Relaxed structures from a DFT study of As substituting for Si at the Σ5 (210)[001] symmetric tilt grain boundary in fluorite NiSi2

They can include metastable forms and reference structures, such as a clean host or a free molecule. Learned potentials proposed many of the starting structures, and made any amorphous part.

A slab (AsNi84Si167), relaxed in r2SCAN with the first 42 atoms held:
252
Lattice="10.7722 0 0 5.3861 12.0437 0 0 0 38.74" pbc="T T F"
Si 4.012 5.509 17.195
Si 6.872 5.541 17.186
Si 9.374 5.605 17.165
Si 12.158 5.59 17.237
Si 12.091 11.531 17.195
Si 6.681 11.626 17.165
Si 9.465 11.612 17.237
Si 14.951 11.562 17.186
Ni 5.518 3.776 17.561
Ni 10.69 3.77 17.592
Ni 7.997 9.792 17.592
Ni 13.597 9.798 17.561
Si 9.658 1.778 18.172
Si 6.965 7.8 18.172
Si 6.601 1.78 18.279
Si 3.908 7.803 18.279
Si 2.777 2.06 18.673
Si 10.856 8.082 18.673
Si 12.164 4.05 19.293
Si 4.039 4.059 19.288
Ni 2.717 5.968 19.281
Si 9.471 10.072 19.293
Si 12.118 10.081 19.288
Ni 10.796 11.989 19.281
Si 9.286 4.133 19.361
Si 6.593 10.155 19.361
Si 6.804 3.947 19.474
Si 14.883 9.969 19.474
Ni 10.624 0.05 19.753
Ni 7.931 6.073 19.753
Si 1.223 1.742 20.458
Si 4.324 1.721 20.476
Ni 6.716 1.801 20.549
Si 9.167 1.834 20.487
Si 12.403 7.743 20.476
Ni 4.023 7.823 20.549
Si 9.302 7.764 20.458
Si 6.474 7.856 20.487
Ni 10.736 3.636 21.116
Ni 8.043 9.658 21.116
Ni 5.267 3.76 21.173
Ni 13.346 9.782 21.173
Si 9.518 1.739 6.509
Si 6.82 7.759 6.506
Si 1.122 2.014 6.761
Si 9.195 8.043 6.765
Ni 8.137 5.955 7.138
Ni 5.445 11.974 7.137
Si 9.696 4.137 7.479
Si 6.624 4.197 7.549
Si 7.006 10.156 7.478
Si 14.701 10.218 7.548
Si 4.101 4.178 7.629
Si 12.178 10.2 7.631
Ni 12.166 4.107 7.696
Ni 9.48 10.134 7.698
Ni 8.036 2.371 8.143
Ni 5.341 8.393 8.143
Ni 2.886 2.255 8.202
Ni 10.964 8.276 8.203
Si 12.217 6.392 8.549
Si 4.139 0.372 8.551
Si 6.696 0.512 8.589
Si 4.002 6.532 8.587
Si 1.442 0.542 8.798
Si 9.408 0.558 8.765
Si 6.714 6.581 8.765
Si 9.52 6.563 8.798
Ni 5.394 4.84 9.513
Ni 10.762 4.783 9.517
Ni 8.069 10.805 9.516
Ni 13.472 10.862 9.513
Si 1.408 3.007 9.841
Si 9.488 9.029 9.842
Si 6.737 3.007 9.9
Si 9.412 2.985 9.895
Si 4.043 9.029 9.899
Si 6.718 9.007 9.894
Si 4.093 2.992 9.951
Si 12.172 9.013 9.952
Ni 5.422 1.169 10.507
Ni 13.502 7.19 10.506
Ni 10.792 1.21 10.558
Ni 8.099 7.233 10.558
Si 4.044 5.434 11.184
Si 6.761 5.443 11.184
Si 9.427 5.427 11.175
Si 12.16 5.43 11.155
Si 6.735 11.449 11.175
Si 9.467 11.451 11.155
Si 12.123 11.456 11.185
Si 14.839 11.465 11.184
Ni 8.085 3.613 11.748
Ni 5.392 9.635 11.747
Ni 2.723 3.621 11.784
Ni 10.802 9.643 11.785
Si 1.362 1.84 12.322
Si 4.071 1.803 12.291
Si 6.748 1.801 12.296
Si 9.443 1.827 12.323
Si 4.055 7.823 12.295
Si 6.75 7.849 12.322
Si 12.151 7.825 12.291
Si 9.441 7.862 12.322
Ni 2.72 0.043 12.957
Ni 8.092 0.036 12.978
Ni 5.399 6.058 12.977
Ni 10.799 6.064 12.957
Si 6.737 4.249 13.523
Si 9.454 4.261 13.517
Si 6.761 10.283 13.517
Si 14.816 10.271 13.523
Si 4.058 4.248 13.581
Si 12.136 4.256 13.565
Si 9.443 10.278 13.565
Si 12.137 10.27 13.581
Ni 5.41 2.419 14.076
Ni 10.777 2.452 14.102
Ni 13.489 8.441 14.076
Ni 8.084 8.474 14.102
Si 1.378 0.691 14.747
Si 9.43 0.666 14.745
Si 6.737 6.688 14.745
Si 9.458 6.713 14.747
Si 6.757 0.647 14.756
Si 4.039 0.672 14.778
Si 4.064 6.669 14.755
Si 12.119 6.694 14.777
Ni 8.098 4.905 15.271
Ni 5.404 10.926 15.271
Ni 2.702 4.897 15.369
Ni 10.781 10.919 15.369
Si 4.079 3.054 15.94
Si 6.773 3.056 15.856
Si 9.422 3.098 15.859
Si 4.08 9.078 15.856
Si 6.729 9.12 15.859
Si 12.159 9.075 15.94
Si 12.106 3.088 15.955
Si 9.413 9.11 15.955
Ni 2.688 1.305 16.555
Ni 8.096 1.273 16.565
Ni 5.403 7.295 16.565
Ni 10.767 7.327 16.555
Si 12.157 5.449 21.507
Si 4.003 5.648 21.487
Si 9.464 11.47 21.509
Si 12.081 11.669 21.487
Si 9.383 5.471 21.585
Si 6.69 11.493 21.584
Si 6.711 5.464 21.666
Si 14.79 11.486 21.666
Ni 2.716 1.215 22.195
Ni 10.795 7.237 22.194
Ni 8.156 1.228 22.427
Ni 5.465 7.252 22.426
Si 1.357 3.012 22.84
Si 6.722 3.006 22.782
Si 9.436 9.033 22.843
Si 14.8 9.027 22.783
Si 4.015 3.033 22.875
Si 9.461 3.028 22.932
Si 6.771 9.049 22.936
Si 12.095 9.055 22.878
Ni 8.103 4.834 23.443
Ni 2.674 4.869 23.363
Ni 5.41 10.854 23.439
Ni 10.752 10.889 23.368
Si 1.387 0.596 24.013
Si 4.037 0.621 24.005
Si 9.467 6.62 24.015
Si 12.115 6.642 24.006
Si 6.738 0.59 24.083
Si 9.472 0.589 24.112
Si 4.045 6.614 24.08
Si 6.781 6.617 24.112
Ni 5.386 2.397 24.641
Ni 13.464 8.416 24.646
Ni 10.851 2.39 24.684
Ni 8.161 8.413 24.695
Si 4.051 4.218 25.193
Si 6.739 4.182 25.232
Si 9.46 4.189 25.239
Si 12.159 4.221 25.216
Si 6.765 10.215 25.239
Si 9.467 10.243 25.224
Si 12.127 10.234 25.201
Si 14.818 10.202 25.229
Ni 10.799 6.003 25.789
Ni 8.105 12.029 25.787
Ni 5.397 5.985 25.875
Ni 13.473 11.996 25.88
Si 4.066 1.771 26.437
Si 9.446 1.759 26.445
Si 12.148 7.789 26.447
Si 1.392 1.762 26.464
Si 6.734 1.774 26.452
Si 4.041 7.799 26.46
Si 6.759 7.781 26.458
Si 9.474 7.78 26.477
Ni 8.095 3.546 27.006
Ni 2.745 3.585 26.998
Ni 5.402 9.574 27.004
Ni 10.825 9.597 27.01
Si 9.425 5.379 27.587
Si 12.158 5.387 27.58
Si 6.727 11.405 27.584
Si 9.458 11.399 27.578
Si 6.756 5.343 27.68
Si 4.072 5.362 27.679
Si 12.146 11.38 27.687
Si 14.827 11.362 27.689
Ni 10.783 1.131 28.185
Ni 5.396 1.156 28.206
Ni 8.101 7.143 28.208
Ni 13.484 7.179 28.225
Si 1.341 2.941 28.798
Si 9.433 8.953 28.832
Si 4.045 2.937 28.879
Si 9.449 2.923 28.855
Si 6.768 2.958 28.937
Si 6.745 8.924 28.855
Si 4.078 8.987 28.935
Si 12.128 8.961 28.889
Ni 10.788 4.76 29.228
Ni 8.082 10.755 29.218
Ni 5.411 4.729 29.409
Ni 13.491 10.767 29.419
Si 3.979 0.465 29.984
Si 6.799 0.554 30.002
Si 4.13 6.531 30.013
Si 12.08 6.502 30.001
Si 9.499 0.519 30.09
Si 6.802 6.516 30.108
Si 1.228 0.377 30.205
Si 9.331 6.425 30.222
Ni 2.581 2.231 30.54
Ni 8.177 2.337 30.625
Ni 5.465 8.335 30.621
Ni 10.691 8.293 30.603
Si 4.076 3.986 31.247
Si 9.592 4.111 31.186
Si 12.033 4.082 31.163
Si 6.857 10.123 31.167
Si 9.291 10.129 31.188
As 12.303 10.024 31.419
Ni 2.72 5.834 31.624
Ni 10.755 11.916 31.624
Si 6.484 1.91 32.054
Si 3.835 7.817 32.096
Si 4.112 1.723 32.246
Si 12.179 7.624 32.292

A slab (AsNi84Si167), relaxed in r2SCAN with the first 42 atoms held:
252
Lattice="10.7722 0 0 5.3861 12.0437 0 0 0 38.74" pbc="T T F"
Si 4.012 5.509 17.195
Si 6.872 5.541 17.186
Si 9.374 5.605 17.165
Si 12.158 5.59 17.237
Si 12.091 11.531 17.195
Si 6.681 11.626 17.165
Si 9.465 11.612 17.237
Si 14.951 11.562 17.186
Ni 5.518 3.776 17.561
Ni 10.69 3.77 17.592
Ni 7.997 9.792 17.592
Ni 13.597 9.798 17.561
Si 9.658 1.778 18.172
Si 6.965 7.8 18.172
Si 6.601 1.78 18.279
Si 3.908 7.803 18.279
Si 2.777 2.06 18.673
Si 10.856 8.082 18.673
Si 12.164 4.05 19.293
Si 4.039 4.059 19.288
Ni 2.717 5.968 19.281
Si 9.471 10.072 19.293
Si 12.118 10.081 19.288
Ni 10.796 11.989 19.281
Si 9.286 4.133 19.361
Si 6.593 10.155 19.361
Si 6.804 3.947 19.474
Si 14.883 9.969 19.474
Ni 10.624 0.05 19.753
Ni 7.931 6.073 19.753
Si 1.223 1.742 20.458
Si 4.324 1.721 20.476
Ni 6.716 1.801 20.549
Si 9.167 1.834 20.487
Si 12.403 7.743 20.476
Ni 4.023 7.823 20.549
Si 9.302 7.764 20.458
Si 6.474 7.856 20.487
Ni 10.736 3.636 21.116
Ni 8.043 9.658 21.116
Ni 5.267 3.76 21.173
Ni 13.346 9.782 21.173
Si 9.518 1.738 6.508
Si 6.821 7.758 6.506
Si 1.121 2.016 6.763
Si 9.195 8.043 6.766
Ni 8.137 5.954 7.137
Ni 5.445 11.974 7.137
Si 9.698 4.136 7.479
Si 6.624 4.196 7.548
Si 7.007 10.156 7.477
Si 14.701 10.217 7.548
Si 4.1 4.177 7.63
Si 12.178 10.2 7.631
Ni 12.171 4.109 7.698
Ni 9.484 10.134 7.699
Ni 8.036 2.37 8.143
Ni 5.342 8.392 8.142
Ni 2.887 2.253 8.202
Ni 10.965 8.275 8.203
Si 12.219 6.391 8.549
Si 4.14 0.37 8.55
Si 6.697 0.512 8.59
Si 4.003 6.532 8.589
Si 1.442 0.54 8.798
Si 9.409 0.557 8.764
Si 6.715 6.58 8.765
Si 9.521 6.562 8.798
Ni 5.394 4.839 9.513
Ni 10.762 4.782 9.516
Ni 8.069 10.803 9.516
Ni 13.472 10.861 9.513
Si 1.409 3.006 9.841
Si 9.489 9.028 9.842
Si 6.738 3.007 9.899
Si 9.412 2.984 9.894
Si 4.044 9.029 9.899
Si 6.718 9.006 9.894
Si 4.093 2.991 9.952
Si 12.172 9.013 9.952
Ni 5.423 1.168 10.508
Ni 13.502 7.19 10.507
Ni 10.792 1.21 10.558
Ni 8.099 7.232 10.558
Si 4.044 5.434 11.185
Si 6.761 5.442 11.184
Si 9.428 5.426 11.175
Si 12.161 5.429 11.155
Si 6.735 11.448 11.175
Si 9.467 11.451 11.155
Si 12.123 11.456 11.185
Si 14.84 11.464 11.184
Ni 8.085 3.612 11.747
Ni 5.392 9.634 11.747
Ni 2.723 3.621 11.785
Ni 10.802 9.643 11.785
Si 1.362 1.839 12.322
Si 4.072 1.803 12.291
Si 6.748 1.801 12.296
Si 9.443 1.827 12.323
Si 4.055 7.822 12.296
Si 6.75 7.849 12.322
Si 12.151 7.824 12.291
Si 9.441 7.861 12.322
Ni 2.72 0.042 12.958
Ni 8.093 0.036 12.978
Ni 5.399 6.058 12.978
Ni 10.799 6.064 12.957
Si 6.737 4.249 13.523
Si 9.454 4.261 13.517
Si 6.761 10.282 13.517
Si 14.816 10.27 13.523
Si 4.058 4.247 13.581
Si 12.136 4.255 13.565
Si 9.444 10.277 13.566
Si 12.137 10.269 13.581
Ni 5.41 2.419 14.076
Ni 10.777 2.452 14.103
Ni 13.489 8.44 14.076
Ni 8.084 8.473 14.103
Si 1.378 0.691 14.747
Si 9.43 0.666 14.745
Si 6.737 6.688 14.745
Si 9.458 6.713 14.747
Si 6.757 0.647 14.756
Si 4.04 0.672 14.778
Si 4.064 6.668 14.756
Si 12.119 6.694 14.777
Ni 8.098 4.904 15.271
Ni 5.404 10.926 15.271
Ni 2.702 4.897 15.37
Ni 10.782 10.92 15.37
Si 4.08 3.054 15.94
Si 6.773 3.056 15.857
Si 9.422 3.098 15.859
Si 4.08 9.077 15.856
Si 6.729 9.12 15.859
Si 12.159 9.075 15.94
Si 12.105 3.088 15.955
Si 9.413 9.11 15.955
Ni 2.688 1.305 16.555
Ni 8.096 1.273 16.566
Ni 5.403 7.295 16.566
Ni 10.767 7.327 16.555
Si 12.156 5.449 21.51
Si 4 5.648 21.485
Si 9.461 11.472 21.505
Si 12.082 11.671 21.485
Si 9.382 5.47 21.584
Si 6.69 11.493 21.584
Si 6.714 5.463 21.666
Si 14.79 11.486 21.665
Ni 2.715 1.217 22.192
Ni 10.792 7.236 22.196
Ni 8.159 1.23 22.43
Ni 5.466 7.248 22.426
Si 1.356 3.01 22.842
Si 6.721 3.006 22.784
Si 9.433 9.033 22.843
Si 14.803 9.027 22.777
Si 4.016 3.031 22.879
Si 9.464 3.029 22.936
Si 6.768 9.048 22.932
Si 12.091 9.055 22.87
Ni 8.105 4.834 23.444
Ni 2.673 4.864 23.366
Ni 5.41 10.855 23.44
Ni 10.75 10.893 23.355
Si 1.387 0.599 24.012
Si 4.034 0.62 24.003
Si 9.467 6.62 24.019
Si 12.114 6.637 24.005
Si 6.738 0.587 24.081
Si 9.473 0.59 24.116
Si 4.047 6.607 24.078
Si 6.778 6.612 24.114
Ni 5.386 2.39 24.645
Ni 13.464 8.414 24.63
Ni 10.852 2.39 24.692
Ni 8.153 8.415 24.691
Si 4.051 4.212 25.205
Si 6.74 4.177 25.232
Si 9.463 4.192 25.242
Si 12.164 4.22 25.226
Si 6.764 10.218 25.237
Si 9.463 10.248 25.212
Si 12.127 10.236 25.181
Si 14.813 10.198 25.222
Ni 10.805 6.004 25.798
Ni 8.103 12.033 25.787
Ni 5.396 5.974 25.884
Ni 13.474 11.992 25.884
Si 4.036 7.786 26.437
Si 12.149 7.794 26.432
Si 1.391 1.76 26.476
Si 4.075 1.766 26.451
Si 6.738 1.773 26.455
Si 9.447 1.754 26.45
Si 6.755 7.776 26.453
Si 9.466 7.777 26.469
Ni 8.101 3.546 27.004
Ni 2.75 3.58 27.016
Ni 5.389 9.568 27.002
Ni 10.819 9.605 26.98
Si 9.422 5.383 27.588
Si 12.16 5.387 27.594
Si 6.728 11.398 27.578
Si 9.462 11.403 27.569
Si 6.749 5.333 27.689
Si 4.073 5.37 27.712
Si 12.161 11.364 27.692
Si 14.823 11.358 27.691
Ni 5.424 1.135 28.225
Ni 10.777 1.117 28.199
Ni 8.092 7.143 28.206
Ni 13.476 7.185 28.213
Si 1.325 2.946 28.799
Si 6.759 8.937 28.832
Si 9.439 8.942 28.808
Si 12.108 8.969 28.839
Si 4.043 2.919 28.893
Si 9.444 2.927 28.859
Si 6.774 2.956 28.929
Si 4.06 8.938 28.89
Ni 10.779 4.762 29.235
Ni 8.097 10.754 29.207
Ni 5.407 4.708 29.414
Ni 13.507 10.737 29.457
Si 3.962 0.488 29.972
Si 6.817 0.539 30.039
Si 12.088 6.505 30.009
Si 9.492 0.529 30.104
Si 6.789 6.519 30.094
Si 4.125 6.565 30.098
Si 9.338 6.447 30.229
Si 1.215 0.356 30.252
Ni 2.542 2.22 30.538
Ni 8.166 2.335 30.629
Ni 10.726 8.306 30.562
Ni 5.481 8.379 30.57
Si 9.565 4.123 31.185
Si 12.014 4.075 31.169
Si 6.91 10.119 31.172
Si 9.325 10.146 31.171
Si 11.967 10.117 31.227
Si 4.063 3.954 31.254
Ni 2.693 5.777 31.614
As 14.366 9.658 31.586
Ni 10.741 11.98 31.625
Si 6.42 2.002 32.042
Si 12.622 7.862 32.121
Si 4.051 1.717 32.276

A slab (AsNi84Si167), relaxed in r2SCAN with the first 42 atoms held:
252
Lattice="10.7722 0 0 5.3861 12.0437 0 0 0 38.74" pbc="T T F"
Si 4.012 5.509 17.195
Si 6.872 5.541 17.186
Si 9.374 5.605 17.165
Si 12.158 5.59 17.237
Si 12.091 11.531 17.195
Si 6.681 11.626 17.165
Si 9.465 11.612 17.237
Si 14.951 11.562 17.186
Ni 5.518 3.776 17.561
Ni 10.69 3.77 17.592
Ni 7.997 9.792 17.592
Ni 13.597 9.798 17.561
Si 9.658 1.778 18.172
Si 6.965 7.8 18.172
Si 6.601 1.78 18.279
Si 3.908 7.803 18.279
Si 2.777 2.06 18.673
Si 10.856 8.082 18.673
Si 12.164 4.05 19.293
Si 4.039 4.059 19.288
Ni 2.717 5.968 19.281
Si 9.471 10.072 19.293
Si 12.118 10.081 19.288
Ni 10.796 11.989 19.281
Si 9.286 4.133 19.361
Si 6.593 10.155 19.361
Si 6.804 3.947 19.474
Si 14.883 9.969 19.474
Ni 10.624 0.05 19.753
Ni 7.931 6.073 19.753
Si 1.223 1.742 20.458
Si 4.324 1.721 20.476
Ni 6.716 1.801 20.549
Si 9.167 1.834 20.487
Si 12.403 7.743 20.476
Ni 4.023 7.823 20.549
Si 9.302 7.764 20.458
Si 6.474 7.856 20.487
Ni 10.736 3.636 21.116
Ni 8.043 9.658 21.116
Ni 5.267 3.76 21.173
Ni 13.346 9.782 21.173
As 1.484 1.6 6.324
Si 6.703 7.766 6.479
Si 9.861 1.946 6.706
Si 9.073 8.164 6.788
Ni 8.074 6.063 7.125
Ni 5.476 11.866 7.129
Ni 11.534 3.483 7.494
Si 9.424 4.26 7.523
Si 7.029 10.074 7.479
Si 4.226 4.117 7.566
Si 6.698 4.215 7.559
Si 14.662 10.203 7.573
Ni 9.532 10.217 7.709
Si 12.136 10.249 7.651
Ni 2.881 2.287 8.172
Ni 8.085 2.38 8.174
Ni 10.92 8.329 8.203
Ni 5.26 8.355 8.166
Si 3.934 6.457 8.506
Si 4.136 0.406 8.574
Si 6.713 0.544 8.63
Si 12.206 6.522 8.65
Si 9.427 0.515 8.756
Si 1.434 0.569 8.779
Si 6.67 6.6 8.779
Si 9.511 6.607 8.768
Ni 10.796 4.813 9.418
Ni 5.412 4.814 9.509
Ni 8.049 10.808 9.503
Ni 13.451 10.863 9.529
Si 1.383 2.997 9.77
Si 4.074 2.995 9.932
Si 6.748 2.986 9.918
Si 9.443 3.012 9.926
Si 6.693 8.998 9.885
Si 14.795 9.038 9.923
Si 9.481 9.054 9.865
Si 12.168 8.995 9.953
Ni 5.397 1.173 10.515
Ni 8.103 7.237 10.549
Ni 13.515 7.199 10.548
Ni 10.789 1.208 10.553
Si 9.445 5.42 11.132
Si 12.154 5.429 11.126
Si 4.047 5.424 11.173
Si 6.763 5.443 11.182
Si 9.451 11.447 11.156
Si 6.737 11.451 11.179
Si 12.111 11.468 11.197
Si 14.837 11.464 11.185
Ni 2.698 3.622 11.761
Ni 8.091 3.616 11.754
Ni 5.397 9.639 11.753
Ni 10.805 9.64 11.787
Si 1.361 1.838 12.316
Si 4.056 1.813 12.289
Si 6.741 1.807 12.297
Si 9.447 1.826 12.325
Si 4.064 7.825 12.313
Si 6.749 7.846 12.317
Si 12.152 7.826 12.314
Si 9.437 7.861 12.319
Ni 10.793 6.058 12.936
Ni 2.722 0.043 12.965
Ni 8.093 0.043 12.977
Ni 5.399 6.052 12.976
Si 6.742 4.25 13.525
Si 9.453 4.263 13.517
Si 6.763 10.286 13.521
Si 14.815 10.273 13.525
Si 4.049 4.247 13.566
Si 12.132 4.255 13.557
Si 9.443 10.276 13.567
Si 12.138 10.27 13.583
Ni 5.402 2.425 14.073
Ni 10.779 2.45 14.102
Ni 13.491 8.446 14.089
Ni 8.081 8.471 14.1
Si 1.379 0.691 14.749
Si 9.429 0.668 14.746
Si 6.736 6.683 14.743
Si 9.457 6.71 14.74
Si 4.039 0.675 14.78
Si 6.754 0.652 14.754
Si 4.064 6.668 14.756
Si 12.116 6.693 14.767
Ni 8.1 4.905 15.277
Ni 5.403 10.926 15.273
Ni 2.701 4.898 15.363
Ni 10.782 10.921 15.37
Si 4.078 3.056 15.938
Si 6.77 3.057 15.854
Si 9.423 3.097 15.858
Si 4.081 9.078 15.861
Si 6.728 9.12 15.858
Si 12.159 9.078 15.945
Si 12.107 3.089 15.954
Si 9.411 9.109 15.954
Ni 10.768 7.326 16.549
Ni 2.687 1.306 16.557
Ni 8.094 1.274 16.565
Ni 5.405 7.294 16.565
Si 12.157 5.448 21.508
Si 4.002 5.647 21.487
Si 9.464 11.471 21.508
Si 12.081 11.669 21.487
Si 9.384 5.471 21.585
Si 6.69 11.493 21.586
Si 6.712 5.463 21.666
Si 14.792 11.485 21.666
Ni 2.716 1.215 22.197
Ni 10.795 7.237 22.196
Ni 8.157 1.228 22.425
Ni 5.465 7.25 22.425
Si 1.356 3.01 22.843
Si 6.722 3.004 22.783
Si 9.435 9.032 22.843
Si 14.801 9.026 22.783
Si 4.016 3.032 22.877
Si 9.464 3.026 22.934
Si 6.771 9.048 22.934
Si 12.095 9.054 22.877
Ni 8.105 4.831 23.442
Ni 2.673 4.866 23.364
Ni 5.412 10.852 23.443
Ni 10.752 10.888 23.364
Si 1.389 0.595 24.017
Si 4.038 0.619 24.007
Si 9.468 6.617 24.017
Si 12.117 6.641 24.006
Si 6.737 0.59 24.079
Si 9.473 0.59 24.11
Si 4.044 6.612 24.079
Si 6.78 6.612 24.11
Ni 5.387 2.393 24.644
Ni 13.466 8.415 24.644
Ni 10.851 2.387 24.691
Ni 8.158 8.409 24.692
Si 4.049 4.212 25.196
Si 6.74 4.18 25.233
Si 9.461 4.19 25.242
Si 12.161 4.218 25.221
Si 6.768 10.212 25.242
Si 9.468 10.24 25.221
Si 12.128 10.234 25.195
Si 14.819 10.201 25.233
Ni 10.804 6.003 25.79
Ni 8.111 12.025 25.791
Ni 5.393 5.977 25.87
Ni 13.472 11.999 25.87
Si 4.073 1.767 26.447
Si 12.152 7.789 26.446
Si 1.395 1.756 26.469
Si 6.737 1.775 26.459
Si 9.444 1.754 26.453
Si 4.044 7.797 26.459
Si 6.751 7.776 26.453
Si 9.474 7.777 26.469
Ni 8.097 3.549 27.01
Ni 2.747 3.575 27.005
Ni 5.403 9.571 27.01
Ni 10.826 9.597 27.004
Si 9.425 5.379 27.588
Si 12.163 5.384 27.582
Si 6.731 11.401 27.588
Si 9.47 11.406 27.582
Si 6.749 5.337 27.678
Si 4.07 5.361 27.679
Si 12.149 11.383 27.679
Si 14.828 11.359 27.679
Ni 10.785 1.118 28.192
Ni 5.41 1.157 28.221
Ni 8.092 7.14 28.192
Ni 13.489 7.179 28.221
Si 1.338 2.934 28.803
Si 9.417 8.956 28.803
Si 4.052 2.941 28.89
Si 9.452 2.911 28.854
Si 6.759 8.932 28.854
Si 12.131 8.963 28.89
Si 6.771 2.965 28.961
Si 4.078 8.987 28.961
Ni 10.788 4.749 29.222
Ni 8.095 10.771 29.222
Ni 5.403 4.74 29.412
Ni 13.482 10.762 29.412
Si 3.986 0.487 29.997
Si 6.826 0.527 30.023
Si 4.133 6.549 30.023
Si 12.065 6.509 29.997
Si 9.499 0.488 30.106
Si 6.806 6.51 30.106
Si 1.239 0.38 30.213
Si 9.318 6.402 30.212
Ni 2.582 2.25 30.55
Ni 8.194 2.321 30.628
Ni 5.5 8.342 30.628
Ni 10.661 8.272 30.55
Si 9.597 4.097 31.18
Si 12.044 4.111 31.162
Si 6.904 10.119 31.18
Si 9.351 10.133 31.162
Si 4.049 4.037 31.255
Si 12.128 10.059 31.255
Ni 2.701 5.9 31.628
Ni 10.78 11.922 31.628
Si 6.53 1.868 32.077
Si 3.836 7.89 32.077
Si 4.157 1.771 32.238
Si 12.235 7.793 32.238
